Relaxed surfaces of Al2Fe2Mn (Cmmm)

Miller indices refer to the conventional cell with roughly a = 18.8 Å, b = 3.7 Å, c = 3.7 Å. A slab's termination, or an adsorbate's site, needn't be the most stable one. Unless it was free, the lattice is the bulk crystal's, which may come from another functional.

A (100) slab (4 Al, 4 Fe and 2 Mn atoms), relaxed in r2SCAN:
10
Lattice="3.6931 0 0 0 3.715 0 0 0 21.863" pbc="T T F"
Mn 1.847 0 7.067
Al 0 1.858 7.246
Fe 0 0 9.067
Fe 1.847 1.858 9.07
Al 1.847 0 10.932
Al 0 1.858 10.932
Fe 0 0 12.797
Fe 1.847 1.858 12.793
Al 0 1.858 14.617
Mn 1.847 0 14.795

A (100) slab with N added as an adsorbate (16 Al, 16 Fe, 8 Mn and 1 N atoms), relaxed in r2SCAN with the first 24 atoms held:
41
Lattice="0 7.4301 0 -7.3862 -3.715 0 0 0 21.863" pbc="T T F"
Mn -5.54 0 5.817
Mn -1.847 0 5.817
Mn -5.54 3.715 5.817
Mn -1.847 3.715 5.817
Al -3.693 -1.858 5.996
Al -3.693 1.858 5.996
Al 0 1.858 5.996
Al 0 5.573 5.996
Fe -5.54 -1.858 7.82
Fe -3.693 0 7.817
Fe 0 0 7.817
Fe -5.54 1.858 7.82
Fe -1.847 1.858 7.82
Fe -3.693 3.715 7.817
Fe 0 3.715 7.817
Fe -1.847 5.573 7.82
Al -3.693 -1.858 9.682
Al -5.54 0 9.682
Al -1.847 0 9.682
Al -3.693 1.858 9.682
Al 0 1.858 9.682
Al -5.54 3.715 9.682
Al -1.847 3.715 9.682
Al 0 5.573 9.682
Fe -5.547 -1.862 11.545
Fe -3.699 0 11.533
Fe 0 0 11.537
Fe -5.547 1.862 11.545
Fe -1.84 1.853 11.545
Fe -3.688 3.715 11.533
Fe -1.84 5.577 11.545
Fe 0 3.715 11.599
Al -3.693 -1.858 13.332
Al -3.693 1.858 13.332
Al 0 1.825 13.356
Al 0 5.605 13.356
Mn -5.492 0 13.453
Mn -1.943 0 13.518
Mn -5.443 3.715 13.518
Mn -1.894 3.715 13.453
N 0 0 13.86

A (100) slab with O added as an adsorbate (16 Al, 16 Fe, 8 Mn and 1 O atoms, net moment 0.3 μB), relaxed in r2SCAN with the first 24 atoms held:
41
Lattice="0 7.4301 0 -7.3862 -3.715 0 0 0 21.863" pbc="T T F"
Mn -5.54 0 5.817
Mn -1.847 0 5.817
Mn -5.54 3.715 5.817
Mn -1.847 3.715 5.817
Al -3.693 -1.858 5.996
Al -3.693 1.858 5.996
Al 0 1.858 5.996
Al 0 5.573 5.996
Fe -5.54 -1.858 7.82
Fe -3.693 0 7.817
Fe 0 0 7.817
Fe -5.54 1.858 7.82
Fe -1.847 1.858 7.82
Fe -3.693 3.715 7.817
Fe 0 3.715 7.817
Fe -1.847 5.573 7.82
Al -3.693 -1.858 9.682
Al -5.54 0 9.682
Al -1.847 0 9.682
Al -3.693 1.858 9.682
Al 0 1.858 9.682
Al -5.54 3.715 9.682
Al -1.847 3.715 9.682
Al 0 5.573 9.682
Fe 0 0 11.399
Fe -3.724 0 11.543
Fe -3.662 3.715 11.543
Fe -5.579 -1.905 11.573
Fe -1.807 1.81 11.573
Fe -5.579 1.905 11.573
Fe 0 3.715 11.629
Fe -1.807 5.62 11.573
Al -3.693 -1.858 13.338
Al 0 1.69 13.337
Al -3.693 1.858 13.338
Al 0 5.74 13.337
Mn -5.528 0 13.483
Mn -1.984 0 13.549
Mn -5.402 3.715 13.549
Mn -1.859 3.715 13.483
O 0 0 14.253

A (100) slab (16 Al, 16 Fe and 8 Mn atoms), relaxed in r2SCAN with the first 24 atoms held:
40
Lattice="0 7.4301 0 -7.3862 -3.715 0 0 0 21.863" pbc="T T F"
Mn -5.54 0 5.817
Mn -1.847 0 5.817
Mn -5.54 3.715 5.817
Mn -1.847 3.715 5.817
Al -3.693 -1.858 5.996
Al -3.693 1.858 5.996
Al 0 1.858 5.996
Al 0 5.573 5.996
Fe -5.54 -1.858 7.82
Fe -3.693 0 7.817
Fe 0 0 7.817
Fe -5.54 1.858 7.82
Fe -1.847 1.858 7.82
Fe -3.693 3.715 7.817
Fe 0 3.715 7.817
Fe -1.847 5.573 7.82
Al -3.693 -1.858 9.682
Al -5.54 0 9.682
Al -1.847 0 9.682
Al -3.693 1.858 9.682
Al 0 1.858 9.682
Al -5.54 3.715 9.682
Al -1.847 3.715 9.682
Al 0 5.573 9.682
Fe -5.535 -1.862 11.543
Fe -3.692 0 11.545
Fe 0 0 11.547
Fe -5.535 1.862 11.543
Fe -1.851 1.853 11.543
Fe -3.694 3.715 11.545
Fe 0 3.715 11.547
Fe -1.851 5.577 11.543
Al -3.693 -1.858 13.372
Al -3.693 1.858 13.372
Al 0 1.857 13.37
Al 0 5.573 13.37
Mn -5.543 0 13.539
Mn -1.843 3.715 13.539
Mn -1.848 0 13.556
Mn -5.538 3.715 13.556
